Relaxed structures: amorphous SiO2/HfO2 with an oxide layer of 50% Nd and 50% Rb

Each slab has the added oxide between SiO2 below and HfO2 above. Learned potentials melted, quenched and relaxed it. DFT then relaxed only its middle, for up to 12 steps.

A slab (Hf24Nd4O104Rb4Si24), relaxed in r2SCAN:
160
Lattice="10.5 0 0 0 10.5 0 0 0 30" pbc="T T F"
O 1.396 0.926 5.492
O 4.021 1.155 5.533
O 2.792 8.955 5.538
O 6.609 2.054 5.687
O 0.823 3.657 5.797
O 9.337 1.757 5.939
Si 2.76 0.124 5.952
O 4.261 6.503 5.989
O 4.731 3.863 6.062
Si 0.438 2.083 6.182
Si 5.057 2.26 6.22
O 1.676 6.366 6.386
Si 2.963 7.455 6.369
O 9.622 5.495 6.598
Si 7.914 2.068 6.692
Si 0.707 5.04 6.736
Si 5.08 5.308 6.787
O 6.716 5.609 6.8
O 8.079 3.522 7.396
Si 8.201 5.135 7.369
O 2.84 0.066 7.571
O 0.707 1.94 7.764
O 5.08 1.998 7.832
O 3.342 8.028 7.846
O 7.493 1.018 7.883
O 5.368 9.921 8.146
O 1.086 4.467 8.248
O 4.499 5.243 8.316
Si 3.788 9.513 8.339
Si 6.01 0.874 8.562
O 8.447 5.785 8.825
Si 0.792 3.009 8.967
Rb 0.515 8.762 9.237
O 9.733 2.814 9.461
Si 5.121 5.064 9.808
O 3.386 9.364 9.869
O 5.902 1.082 10.133
O 5.596 3.585 10.055
O 8.748 0.275 10.171
O 8.153 8.101 10.214
O 1.703 2.867 10.27
Si 8.12 6.452 10.303
O 6.486 5.989 10.503
Si 9.095 1.846 10.594
O 4.113 5.799 10.81
O 1.88 0.493 11
Si 6.134 2.414 11.095
O 7.768 2.56 11.136
Si 8.367 9.485 11.133
O 9.203 5.999 11.415
Si 2.903 9.806 11.357
Si 1.359 1.911 11.607
O 10.221 1.791 11.743
O 5.306 7.972 11.773
Si 5.194 6.406 11.9
O 1.895 8.647 11.943
O 9.748 9.269 11.931
O 7.048 9.839 11.98
O 4.218 10.191 12.183
O 5.526 2.447 12.52
Si 5.575 9.357 12.626
Si 0.534 8.875 12.899
O 1.952 2.227 13.003
Si 9.609 6.08 13.093
O 5.318 5.593 13.183
O 0.068 7.391 13.381
O 10.487 4.824 13.636
O 8.133 6.21 13.692
O 0.862 10.047 13.922
Rb 8.183 1.99 14.114
O 2.661 4.717 14.237
O 5.675 9.207 14.157
Nd 4.689 3.651 14.404
Si 1.187 4.511 14.793
Hf 1.786 1.2 14.91
O 3.67 1.516 14.931
O 6.91 4.208 15.093
Si 7.467 5.722 15.195
O 0.942 3 15.483
Rb 3.566 7.143 15.607
O 6.387 6.79 15.66
O 6.702 0.795 16.094
O 1.037 5.473 16.113
O 8.835 5.803 16.1
Nd 6.815 9 16.142
O 1.764 0.381 16.699
O 1.212 8.163 16.836
Nd 4.713 1.097 16.91
O 4.245 3.496 16.905
Hf 10.252 6.79 17.111
O 8.777 8.328 17.255
O 4.849 9.155 17.293
Rb 8.375 3.284 17.438
Nd 1.801 3.932 18.042
Hf 1.511 9.487 18.221
O 10.392 5.328 18.548
O 6.618 5.185 18.631
O 3.417 5.508 18.57
Hf 4.99 4.031 18.673
O 10.236 10.483 18.724
O 3.273 0.21 18.796
O 5.919 2.208 18.92
O 6.84 9.938 18.974
Hf 8.771 9.072 19.101
O 0.089 7.918 19.196
Hf 4.736 9.219 19.241
O 2.885 8.239 19.409
O 1.129 2.348 19.649
O 3.48 3.072 19.63
O 8.502 2.21 20.01
O 5.273 7.538 20.153
O 8.297 7.471 20.153
Hf 6.888 1.073 20.253
Hf 6.802 6.119 20.329
Hf 10.137 6.257 20.32
Hf 3.368 6.467 20.282
Hf 10.184 1.226 20.359
Hf 2.961 1.355 20.384
O 4.929 0.173 20.796
O 4.985 5.082 20.799
O 1.538 5.561 20.779
O 1.446 0.038 20.873
O 8.541 5.094 20.878
O 8.578 10.297 20.862
O 3.258 1.157 22.479
O 6.747 1.157 22.48
O 10.248 1.157 22.477
O 3.256 6.406 22.478
O 6.75 6.408 22.478
O 10.252 6.408 22.477
O 3.254 3.876 22.668
O 6.756 3.877 22.67
O 10.252 3.877 22.666
O 3.252 9.127 22.677
O 6.746 9.126 22.679
O 10.248 9.128 22.68
Hf 1.504 4.991 22.955
Hf 5.005 4.994 22.955
Hf 8.504 4.992 22.956
Hf 1.5 10.239 22.962
Hf 5 10.244 22.967
Hf 8.496 10.24 22.964
Hf 3.252 2.405 24.062
Hf 6.752 2.406 24.064
Hf 10.25 2.404 24.06
Hf 3.25 7.652 24.067
Hf 6.747 7.652 24.068
Hf 10.249 7.651 24.067
O 1.5 1.105 24.433
O 5.001 1.109 24.443
O 8.497 1.106 24.436
O 1.5 6.352 24.433
O 5.001 6.354 24.437
O 8.501 6.354 24.435
O 1.501 3.547 24.48
O 8.505 3.55 24.486
O 5.003 3.552 24.481
O 1.5 8.795 24.489
O 4.997 8.799 24.495
O 8.496 8.796 24.491

A slab (Hf24Nd4O104Rb4Si24), relaxed in r2SCAN:
160
Lattice="10.5 0 0 0 10.5 0 0 0 29" pbc="T T F"
O 1.267 0.123 5.03
O 0.49 7.967 5.135
O 6.557 0.323 5.225
O 2.345 2.781 5.202
O 3.813 0.568 5.342
O 9.202 10.196 5.271
O 9.549 5.747 5.523
O 5.148 8.707 5.631
Si 0.176 9.542 5.602
Si 2.338 1.19 5.66
O 1.743 5.409 5.687
O 7.135 4.186 5.848
O 4.388 4.452 5.915
Si 0.481 6.482 5.92
O 7.004 6.656 5.944
Si 5.132 10.328 5.887
Si 2.765 4.144 6.057
Si 8.097 5.47 6.224
Si 7.849 10.387 6.155
Si 6.256 7.944 6.562
Si 5.749 4.013 6.739
O 7.51 8.94 6.826
O 1.971 1.234 7.243
O 0.181 9.492 7.217
O 5.652 2.505 7.293
O 7.8 0.941 7.417
O 5.297 0.058 7.513
O 0.517 6.892 7.494
O 2.685 3.723 7.628
O 8.501 5.274 7.799
O 5.387 7.601 7.893
Si 6.307 1.23 8.064
O 5.978 4.854 8.129
Si 0.326 8.301 8.285
Si 2.272 2.344 8.373
Si 7.371 5.177 8.99
O 1.69 8.545 9.135
O 3.527 1.815 9.258
O 9.587 8.207 9.268
O 1.108 2.705 9.449
Si 5.765 7.601 9.491
O 7.104 6.689 9.61
O 6.419 1.137 9.668
Rb 9.337 0.937 9.802
O 5.946 9.124 10.011
O 7.655 4.169 10.14
O 4.635 6.899 10.452
O 1.844 0.218 10.562
Si 3.145 1.172 10.714
Si 1.791 9.09 10.663
Si 5.921 0.027 10.815
Si 9.546 7.916 10.884
Si 1.198 3.159 11.075
O 4.451 0.499 11.292
Nd 3.96 4.681 11.337
O 8.399 8.981 11.304
O 1.472 4.682 11.353
O 9.477 6.44 11.429
O 3.112 8.722 11.424
O 0.495 8.556 11.461
O 2.671 2.464 11.582
O 0.003 2.384 11.759
Si 4.152 7.601 12.002
O 6.777 0.188 12.161
Nd 7.812 4.851 12.402
O 5.591 4.548 12.631
O 3.185 6.428 12.569
Si 8.084 9.834 12.684
O 5.338 8.148 12.822
O 9.262 0.436 12.886
Nd 0.772 6.363 13.178
Si 9.794 1.98 13.251
O 8.65 3.074 13.366
O 7.928 8.795 13.871
O 8.829 6.185 14.114
O 0.399 1.79 14.364
O 10.38 8.188 14.636
O 0.913 4.868 14.693
Si 8.825 7.693 14.758
Rb 2.813 2.865 15.176
Rb 5.437 9.553 15.373
Rb 6.13 5.485 15.568
Nd 0.225 10.413 15.734
O 2.692 0.266 15.971
O 8.503 0.434 16.084
Hf 10.116 4.661 16.212
O 8.095 7.656 16.17
O 8.331 3.921 16.426
O 9.97 6.181 17.492
O 0.396 3.571 17.591
O 0.711 0.975 17.657
O 4.62 6.23 17.69
Hf 2.654 0.256 17.892
Hf 7.829 0.387 17.86
O 6.473 2.141 17.886
O 1.527 8.88 17.851
O 4.037 9.077 17.858
O 6.702 9.163 17.908
O 3.012 2.516 18.044
O 2.204 5.379 18.159
O 7.254 5.65 18.202
Hf 8.172 7.531 18.223
Hf 3.073 7.363 18.348
Hf 7.976 3.646 18.382
O 9.23 9.44 18.38
Si 2.791 3.961 18.758
O 8.903 1.794 18.866
Hf 0.289 2.196 19.212
Hf 0.259 5.613 19.332
O 4.164 0.502 19.405
Hf 5.597 5.8 19.402
Hf 5.295 2.141 19.518
O 4.234 4.118 19.495
Hf 0.327 9.001 19.475
Hf 5.385 9.241 19.452
O 9.479 4.129 19.652
O 9.581 7.287 19.682
O 1.325 0.359 19.923
O 6.656 0.444 19.923
O 1.619 3.799 19.923
O 6.645 3.85 19.936
O 1.589 7.331 19.894
O 4.271 7.45 19.898
O 6.806 7.527 19.875
O 0.343 2.159 21.579
O 5.589 2.164 21.585
O 0.334 5.662 21.583
O 5.586 5.658 21.57
O 0.336 9.153 21.585
O 5.589 9.154 21.578
O 2.867 2.157 21.778
O 8.116 2.161 21.773
O 2.86 5.658 21.772
O 8.114 5.661 21.782
O 2.864 9.156 21.773
O 8.115 9.162 21.786
Hf 1.752 0.407 22.064
Hf 7.003 0.411 22.069
Hf 1.751 3.908 22.062
Hf 7 3.911 22.063
Hf 1.746 7.408 22.067
Hf 7.002 7.41 22.063
Hf 4.335 2.158 23.168
Hf 9.586 2.16 23.162
Hf 4.337 5.657 23.155
Hf 9.585 5.66 23.171
Hf 4.335 9.155 23.16
Hf 9.587 9.159 23.172
O 0.38 0.41 23.535
O 5.628 0.407 23.536
O 0.38 3.911 23.535
O 5.629 3.914 23.535
O 0.379 7.41 23.545
O 5.628 7.404 23.531
O 3.189 0.406 23.591
O 8.44 0.416 23.597
O 3.189 3.909 23.589
O 8.438 3.908 23.592
O 3.188 7.408 23.587
O 8.437 7.411 23.597

A slab (Hf24Nd4O104Rb4Si24), relaxed in r2SCAN:
160
Lattice="10.5 0 0 0 10.5 0 0 0 29" pbc="T T F"
O 7.506 3.908 5.073
O 5.923 6.235 5.263
O 10.264 2.8 5.351
Si 6.281 4.722 5.835
Si 8.931 3.667 5.86
O 4.933 3.802 5.907
O 3.517 6.931 5.892
O 5.306 8.948 5.905
O 1.143 0.468 5.981
O 2.437 2.69 5.987
Si 5.055 7.336 6.129
O 4.754 1.205 6.199
O 9.44 5.187 6.17
Si 0.943 2.064 6.266
O 1.452 8.335 6.387
Si 3.985 2.627 6.536
O 1.377 5.684 6.712
Si 2.263 7.018 6.895
Si 4.836 10.209 6.864
Si 1.723 9.815 6.966
O 8.547 2.899 7.242
O 6.855 5.044 7.324
O 3.308 9.922 7.291
Si 10.419 5.594 7.391
O 5.298 7.05 7.716
O 0.447 2.175 7.836
O 3.798 2.827 8.14
O 10.167 6.987 8.167
O 5.816 10.239 8.169
Si 6.586 6.3 8.308
Si 9.658 3 8.421
O 7.691 7.498 8.373
O 1.031 9.946 8.388
O 2.628 7.058 8.476
O 10.247 4.505 8.573
Si 9.061 7.532 9.236
Si 3.59 2.528 9.703
O 9.577 8.973 9.734
Si 5.59 0.011 9.771
O 9.562 2.246 9.825
O 6.451 5.77 9.826
Si 0.584 9.536 9.874
O 4.51 1.234 10.018
O 2.02 2.319 10.011
Si 2.223 6.886 10.065
O 7.016 0.372 10.431
Rb 6.895 3.159 10.364
O 4.13 3.803 10.539
O 1.123 5.719 10.511
O 8.817 6.594 10.523
O 1.576 8.358 10.476
O 4.952 9.223 10.525
Si 0.532 2.004 10.59
O 0.623 0.385 10.82
O 3.54 6.376 10.882
Si 7.346 6.23 11.182
O 0.334 3.212 11.68
Si 3.84 4.952 11.684
O 6.68 7.618 11.677
Si 0.913 4.752 11.832
Si 5.534 8.717 11.975
Si 7.426 0.487 12.095
O 7.439 5.104 12.249
O 2.416 4.482 12.385
O 8.819 10.328 12.511
O 7.121 1.942 12.602
O 6.273 9.945 12.728
O 4.76 4.945 12.948
O 4.321 8.325 12.948
O 0.161 5.456 13.035
Rb 1.996 9.777 13.118
O 0.201 7.981 14.183
Rb 9.165 2.339 14.301
Si 10.272 6.418 14.318
Nd 8.327 8.836 14.304
Nd 6.58 5.351 14.499
O 8.7 6.405 14.485
O 6.279 7.676 14.545
Si 4.71 8.07 14.584
Rb 5.537 1.537 14.929
Nd 2.895 4.833 14.899
O 3.831 6.808 14.982
O 4.386 9.419 15.409
O 1.317 2.943 15.621
O 0.775 6.034 15.576
O 1.049 10.077 15.576
O 7.655 10.498 15.594
O 7.8 4.061 15.92
O 4.677 4.083 15.958
Hf 0.74 8.289 16.366
Hf 1.101 1.248 16.592
O 9.277 8.659 16.621
O 2.701 8.215 17.197
O 2.836 0.587 17.432
O 9.722 0.816 17.375
Hf 7.826 9.943 17.44
O 5.859 0.608 17.549
O 6.194 8.615 17.474
Hf 4.336 9.511 17.473
Nd 0.63 4.586 17.562
O 2.785 5.462 17.566
O 6.146 5.93 17.563
O 9.36 6.028 17.587
Hf 7.837 4.675 17.758
Hf 4.626 4.54 17.932
O 1.128 2.476 18.335
O 6.383 3.457 18.482
O 0.695 8.043 18.483
O 9.244 3.479 18.606
O 4.018 2.87 18.931
Hf 2.612 7.031 18.948
Hf 6.189 7.299 19.099
O 4.307 8.243 19.135
Hf 5.898 1.688 19.166
Hf 9.735 1.677 19.179
Hf 9.533 7.163 19.211
O 8.003 8.444 19.169
Hf 2.638 1.463 19.269
O 7.843 0.786 19.411
O 0.88 5.785 19.631
O 4.394 5.774 19.613
O 4.334 0.381 19.688
O 7.787 5.862 19.67
O 0.85 0.477 19.755
O 2.598 1.714 21.313
O 6.098 1.718 21.313
O 9.599 1.713 21.314
O 2.596 6.961 21.297
O 6.094 6.965 21.297
O 9.6 6.962 21.3
O 2.597 4.432 21.498
O 6.099 4.437 21.5
O 9.601 4.432 21.496
O 2.597 9.687 21.505
O 6.099 9.69 21.508
O 9.597 9.686 21.504
Hf 0.848 0.301 21.796
Hf 4.348 0.301 21.795
Hf 7.849 0.302 21.798
Hf 0.85 5.549 21.779
Hf 4.348 5.548 21.779
Hf 7.851 5.548 21.777
Hf 2.598 2.964 22.896
Hf 6.099 2.966 22.895
Hf 9.6 2.966 22.895
Hf 2.597 8.207 22.886
Hf 6.097 8.208 22.886
Hf 9.597 8.21 22.888
O 0.851 1.667 23.272
O 4.349 1.666 23.271
O 7.849 1.669 23.272
O 0.848 4.111 23.314
O 4.347 4.109 23.312
O 7.851 4.111 23.31
O 0.851 6.912 23.256
O 4.346 6.911 23.254
O 7.846 6.914 23.25
O 0.846 9.354 23.318
O 4.346 9.352 23.316
O 7.848 9.354 23.319

A slab (Hf24Nd4O104Rb4Si24), relaxed in r2SCAN:
160
Lattice="10.5 0 0 0 10.5 0 0 0 29" pbc="T T F"
O 0.204 5.249 5.023
O 2.096 7.242 5.156
O 9.776 2.42 5.278
O 7.091 1.838 5.423
O 10 7.893 5.378
O 7.37 8.236 5.361
O 4.869 7.239 5.492
O 8.949 10.359 5.487
Si 0.604 6.722 5.643
Si 8.625 1.405 5.909
Si 10.411 3.842 5.86
O 4.255 3.054 6.028
Si 3.409 7.758 6.001
Si 8.78 8.806 5.96
O 3.461 9.398 6.025
Si 6.324 7.329 6.214
Si 5.748 2.313 6.311
O 1.421 3.504 6.443
O 7.015 5.874 6.403
O 5.224 0.851 6.832
O 9.135 4.276 6.772
Si 2.862 2.906 6.949
O 2.651 1.291 7.019
Si 3.783 0.12 7.056
O 6.499 3.457 7.183
Si 7.624 4.631 7.227
O 0.657 6.54 7.261
O 3.221 7.095 7.479
O 8.755 1.414 7.553
O 8.639 8.682 7.608
O 6.136 8.044 7.677
Si 1.826 6.92 8.302
O 3.176 3.6 8.408
O 3.758 9.966 8.517
Si 7.291 8.768 8.567
O 7.843 4.937 8.79
O 7.026 10.352 8.815
Si 9.255 1.212 9.037
O 0.28 1.891 9.07
O 1.837 5.716 9.345
O 1.86 8.262 9.292
Si 2.713 4.419 9.773
Si 2.942 9.415 9.771
O 9.876 10.385 9.879
Si 6.656 0.844 10.023
O 5.352 1.727 9.993
O 8.062 1.704 10.041
O 7.656 8.112 9.966
Si 0.659 0.859 10.304
O 2.059 0.118 10.412
O 9.624 3.958 10.378
Si 8.124 4.598 10.377
O 4.002 4.776 10.618
O 1.702 3.684 10.855
O 4.048 9.007 10.89
O 8.206 6.014 11.18
O 6.526 10.262 11.238
O 7.11 3.833 11.373
Si 7.595 7.461 11.44
Si 0.202 3.393 11.466
O 0.291 1.734 11.624
Nd 5.001 3.099 11.693
Si 5.373 9.264 11.81
Rb 0.836 7.077 11.969
O 6.074 7.788 11.977
O 8.597 8.003 12.606
Rb 8.866 0.161 12.863
O 10.247 3.996 12.876
O 5.077 9.991 13.212
O 6.414 1.975 13.418
O 3.828 1.801 13.553
O 1.755 8.885 13.746
Si 5.244 0.991 13.943
Nd 8.222 3.772 14.03
Si 8.527 7.528 14.222
O 7.761 6.101 14.411
O 10.042 7.339 14.783
O 8.883 1.801 14.959
Rb 1.208 4.733 15.075
O 7.743 8.644 15.068
O 1.075 1.908 15.166
Rb 4.815 8.169 15.281
Hf 2.999 1.389 15.446
Hf 1.105 8.601 15.437
O 5.036 0.685 15.495
O 10.221 10.194 15.722
Si 10.2 1.324 15.755
O 2.332 7.014 16.077
O 8.816 4.257 16.298
O 2.601 10.052 16.26
O 3.362 3.042 16.387
Nd 8.033 6.509 17.001
Nd 8.074 10.038 16.973
O 9.805 1.69 17.329
O 6.516 8.32 17.597
O 9.278 8.269 17.581
O 6.976 1.554 17.756
Hf 8.161 3.157 17.831
O 6.777 4.703 17.837
O 1.339 4.852 17.86
O 1.271 8.448 17.939
Hf 2.456 6.668 18.008
O 1.93 1.422 18.072
Hf 2.802 3.361 18.258
Hf 2.688 9.949 18.288
O 3.878 5.253 18.447
O 3.762 8.097 18.63
O 4.523 10.488 18.805
O 9.345 6.343 19.152
O 9.554 10.266 19.227
Hf 0.236 1.375 19.313
O 4.441 2.903 19.274
O 9.522 3.213 19.308
Hf 10.285 8.35 19.282
Hf 5.623 8.512 19.308
Hf 5.826 1.382 19.41
Hf 5.592 4.773 19.409
Hf 0.133 4.92 19.51
O 1.518 3.185 19.924
O 6.885 3.159 19.909
O 1.392 6.641 19.862
O 6.343 6.646 19.855
O 6.78 10.112 19.922
O 1.513 10.182 19.921
O 0.281 1.395 21.543
O 5.53 1.393 21.544
O 0.28 4.893 21.541
O 5.53 4.894 21.546
O 0.279 8.399 21.542
O 5.53 8.393 21.542
O 2.809 1.398 21.738
O 8.059 1.391 21.743
O 2.808 4.897 21.74
O 8.057 4.89 21.74
O 2.808 8.399 21.735
O 8.058 8.395 21.741
Hf 1.694 3.147 22.026
Hf 6.943 3.141 22.029
Hf 1.694 6.648 22.023
Hf 6.944 6.642 22.028
Hf 1.691 10.148 22.024
Hf 6.943 10.143 22.029
Hf 4.277 1.395 23.129
Hf 9.531 1.392 23.131
Hf 4.28 4.896 23.131
Hf 9.531 4.892 23.127
Hf 4.278 8.396 23.126
Hf 9.53 8.395 23.129
O 0.325 3.146 23.499
O 5.574 3.143 23.503
O 0.326 6.647 23.496
O 5.576 6.647 23.502
O 0.322 10.148 23.499
O 5.569 10.143 23.497
O 3.132 3.147 23.555
O 8.384 3.144 23.556
O 3.134 6.648 23.55
O 8.386 6.642 23.551
O 3.127 10.147 23.554
O 8.379 10.144 23.562

A slab (Hf24Nd4O104Rb4Si24), relaxed in r2SCAN:
160
Lattice="10.5 0 0 0 10.5 0 0 0 29" pbc="T T F"
O 7.592 0.254 5.065
O 5.003 0.852 5.055
O 8.409 8.034 5.07
O 2.281 0.068 5.341
O 10.147 10.115 5.291
O 7.334 5.437 5.442
O 4.732 4.597 5.505
O 6.743 2.852 5.61
Si 8.635 9.6 5.592
Si 6.46 1.243 5.725
O 3.147 2.494 5.808
O 2.041 4.934 5.778
Si 3.574 0.929 5.853
O 9.927 5.965 5.875
Si 8.407 6.592 5.9
Si 6.264 4.363 6.06
Si 3.355 4.049 6.193
Si 0.918 10.482 6.239
Si 0.693 5.272 6.646
O 0.814 1.424 6.962
O 8.428 9.501 7.201
O 3.861 0.274 7.329
O 6.341 0.931 7.317
O 0.218 3.897 7.311
O 7.872 6.981 7.392
O 0.94 9.397 7.443
O 5.873 8.886 7.508
O 6.105 4.55 7.692
O 3.555 4.084 7.819
O 1.153 6.205 7.874
Si 7.405 8.448 7.897
Si 5.293 10.36 7.97
Si 0.314 2.493 8.052
O 9.287 2.164 8.445
Si 4.897 4.13 8.732
Si 1.29 9.137 9.022
O 1.329 2.858 9.312
Si 1.271 6.807 9.306
O 2.47 7.959 9.252
O 5.045 2.727 9.497
O 7.546 8.281 9.52
O 5.24 0.073 9.558
O 0.17 8.024 9.63
O 4.516 5.363 9.694
Si 8.857 2.587 9.988
O 1.475 10.437 9.957
O 7.519 3.542 10.066
Si 5.004 1.421 10.448
O 1.285 5.583 10.358
Si 0.97 3.942 10.497
O 9.878 3.763 10.606
O 8.888 1.271 10.824
Si 7.238 7.514 10.946
O 5.619 7.281 11.038
O 3.516 1.351 11.084
O 7.912 5.98 11.133
Si 4.785 5.908 11.183
Si 2.3 0.311 11.38
Si 7.361 4.459 11.402
O 6.163 1.434 11.565
O 5.785 4.727 11.78
O 1.739 3.616 11.87
O 2.836 9.474 12.015
O 7.643 8.435 12.167
O 3.638 5.949 12.263
Nd 9.151 10.102 12.314
O 1.232 1.12 12.37
Nd 1.735 7.561 12.543
O 7.685 3.453 12.671
Si 6.865 1.974 12.956
Si 1.33 2.613 13.109
O 0.101 8.793 13.25
O 7.969 1.038 13.663
Rb 5.088 9.043 13.722
Nd 4.578 4.167 13.907
O 5.666 2.184 13.984
O 0.102 3.121 13.984
O 2.574 2.678 14.191
O 2.698 7.747 14.437
Rb 1.575 10.166 15.427
Nd 8.541 2.995 15.497
O 6.232 4.498 15.488
Rb 7.721 7.274 15.532
O 3.447 4.855 15.703
Hf 1.631 3.447 15.928
O 1.039 5.428 16.111
Hf 2.754 6.829 16.141
O 4.835 7.236 16.153
O 0.181 2.107 16.406
O 9.286 4.66 16.641
Rb 5.108 1.193 16.96
O 1.191 7.829 16.997
Hf 5.209 5.023 17.119
Si 10.362 5.631 17.323
O 2.78 2.869 17.38
O 8.213 2.261 17.635
O 6.438 9.431 17.585
O 3.619 9.42 17.73
O 9.315 6.844 17.779
O 9.018 9.982 17.902
O 3.613 6.269 18.008
O 6.484 6.298 17.961
Hf 5.118 8.078 18.111
Hf 10.009 1.349 18.247
O 5.769 3.628 18.388
Hf 10.382 8.563 18.368
O 0.998 10.385 18.37
O 0.794 5.421 18.645
O 0.641 2.6 19.243
Hf 7.428 9.915 19.34
Hf 7.288 2.757 19.41
Hf 2.516 2.851 19.411
Hf 2.614 9.759 19.407
O 6.299 1.031 19.511
Hf 2.33 6.399 19.547
Hf 7.806 6.535 19.456
O 6.434 8.104 19.745
O 1.229 8.155 19.753
O 3.373 1.102 19.876
O 8.844 1.155 19.948
O 8.337 4.627 19.856
O 3.735 8.04 19.922
O 8.975 8.189 19.921
O 3.299 4.62 19.989
O 2.372 2.869 21.589
O 7.621 2.873 21.6
O 2.369 6.373 21.593
O 7.616 6.375 21.606
O 2.367 9.864 21.589
O 7.615 9.868 21.602
O 4.901 2.869 21.79
O 10.148 2.871 21.794
O 4.899 6.369 21.787
O 10.145 6.37 21.794
O 4.896 9.866 21.795
O 10.144 9.866 21.798
Hf 3.787 1.117 22.072
Hf 9.036 1.118 22.084
Hf 3.785 4.618 22.072
Hf 9.033 4.619 22.086
Hf 3.782 8.117 22.075
Hf 9.029 8.118 22.088
Hf 1.125 2.867 23.177
Hf 6.37 2.867 23.183
Hf 1.12 6.367 23.18
Hf 6.365 6.368 23.187
Hf 1.124 9.864 23.179
Hf 6.369 9.866 23.187
O 2.418 1.115 23.543
O 2.419 4.614 23.546
O 5.223 1.119 23.606
O 7.665 1.12 23.555
O 10.478 1.118 23.606
O 5.222 4.62 23.603
O 7.665 4.615 23.561
O 10.477 4.621 23.608
O 2.418 8.12 23.553
O 5.222 8.114 23.606
O 7.665 8.122 23.566
O 10.476 8.115 23.61

A slab (Hf24Nd4O104Rb4Si24), relaxed in r2SCAN:
160
Lattice="10.5 0 0 0 10.5 0 0 0 30" pbc="T T F"
O 1.678 7.81 5.496
O 2.26 10.498 5.729
O 1.025 2.388 5.939
O 1.518 5.007 5.994
O 9.948 6.637 5.961
O 4.038 8.484 6.148
O 7.526 5.428 6.267
Si 1.042 6.544 6.278
Si 2.509 8.99 6.254
Si 2.102 1.363 6.604
O 3.497 2.172 6.594
O 5.216 6.1 6.629
O 5.747 3.474 6.669
Si 0.705 3.779 6.714
O 9.637 4.157 6.687
O 5.687 0.768 6.754
Si 9.001 5.64 6.816
Si 6.244 4.941 7.115
Si 4.978 2.168 7.208
Si 4.938 7.596 7.157
O 6.199 8.6 7.429
O 2.074 9.091 7.807
O 1.365 6.654 7.877
Si 6.011 10.142 7.895
O 1.629 1.094 8.153
O 0.963 3.523 8.316
O 8.922 6.267 8.308
O 4.189 7.248 8.525
O 7.383 0.137 8.563
O 9.574 1.588 8.612
O 6.573 4.87 8.722
Si 1.471 7.997 8.802
O 4.911 2.234 8.852
O 4.709 10.22 8.921
Si 0.591 2.062 8.956
O 10.448 8.305 9.229
Si 8.236 1.189 9.431
O 7.318 2.507 9.629
Si 9.17 7.296 9.564
Si 4.333 1.031 9.758
O 7.813 8.11 9.972
Si 6.742 3.953 10.087
Si 3.979 7.272 10.146
O 2.43 7.897 10.135
O 1.039 1.898 10.479
O 5.201 8.187 10.688
O 8.8 0.679 10.824
O 5.33 3.821 10.888
O 9.662 6.516 10.885
O 3.887 5.9 10.997
O 3.664 0.989 11.113
O 0.007 4.1 11.097
O 7.849 4.626 11.051
Si 6.742 8.428 11.19
O 2.591 3.688 11.637
Si 9.332 5.099 11.617
Si 1.091 3.038 11.661
Si 4.053 4.433 11.739
O 6.847 9.957 11.748
Rb 1.388 9.894 11.967
Si 7.963 0.585 12.237
O 7.058 7.503 12.44
O 7.207 1.888 12.71
O 0.584 2.254 12.98
O 9.216 0.212 13.227
O 9.298 5.094 13.192
O 4.513 4.214 13.286
Rb 4.661 0.823 13.686
O 4.668 7.409 13.756
Si 6.249 7.525 13.908
Nd 7.666 3.758 14.037
Si 10.211 1.284 14.073
O 6.975 6.169 14.488
Rb 9.581 7.763 14.641
O 0.812 0.342 14.735
Si 3.807 4.283 14.84
O 2.491 5.183 14.788
O 6.653 8.858 14.776
O 9.294 2.226 14.994
O 3.658 2.807 15.504
Nd 3.468 7.15 15.736
O 4.88 5.061 15.785
O 3.859 9.547 15.815
O 5.895 1.223 16.292
O 7.541 3.97 16.258
Hf 6.716 5.784 16.465
Hf 5.785 9.682 16.519
Rb 0.939 3.692 16.568
O 1.377 7.904 16.609
Nd 1.829 10.287 16.728
O 8.252 7.042 16.825
O 5.465 7.473 16.951
Hf 4.546 2.396 17.406
Nd 8.13 1.892 17.486
O 10.31 0.779 17.948
O 7.329 10.265 17.889
O 3.294 1.059 18.085
O 3.688 3.969 18.224
O 10.273 5.85 18.349
O 4.935 9.505 18.389
O 6.722 5.717 18.519
O 3.167 6.61 18.477
Hf 1.237 7.368 18.531
O 6.166 2.844 18.685
Hf 8.535 7.075 18.742
O 1.851 9.234 18.911
Hf 5.114 7.362 19.041
O 9.961 8.426 19.157
O 8.682 3.44 19.345
O 7.017 8.11 19.563
O 1.428 3.627 19.668
Hf 10.35 10.38 19.691
Hf 3.028 4.877 19.801
Hf 6.595 10.053 19.805
Hf 6.879 4.3 19.889
Hf 10.271 4.56 19.945
Hf 3.406 10.22 19.861
O 8.442 0.508 20.267
O 4.97 5.633 20.333
O 1.535 0.689 20.43
O 5.053 0.809 20.388
O 8.476 5.801 20.4
O 1.401 6.135 20.352
O 4.551 8.56 20.473
O 3.205 4.729 22.02
O 6.707 4.729 22.021
O 10.207 4.73 22.023
O 3.207 9.979 22.008
O 6.704 9.981 22.009
O 10.207 9.984 22.007
O 3.206 2.005 22.203
O 6.706 2.005 22.207
O 10.206 2.01 22.204
O 3.207 7.253 22.214
O 6.707 7.253 22.212
O 10.207 7.255 22.203
Hf 1.455 0.89 22.49
Hf 4.955 0.889 22.489
Hf 8.456 0.892 22.489
Hf 1.456 6.138 22.503
Hf 4.956 6.139 22.505
Hf 8.457 6.138 22.505
Hf 3.206 3.471 23.599
Hf 6.706 3.471 23.601
Hf 10.207 3.471 23.603
Hf 3.207 8.727 23.596
Hf 6.707 8.728 23.595
Hf 10.207 8.726 23.59
O 1.456 2.322 24.021
O 4.955 2.322 24.019
O 8.456 2.322 24.023
O 1.457 4.764 23.975
O 4.955 4.764 23.974
O 8.455 4.764 23.977
O 1.452 7.577 24.025
O 4.957 7.577 24.028
O 8.46 7.578 24.025
O 1.455 10.017 23.961
O 4.954 10.018 23.962
O 8.453 10.017 23.958
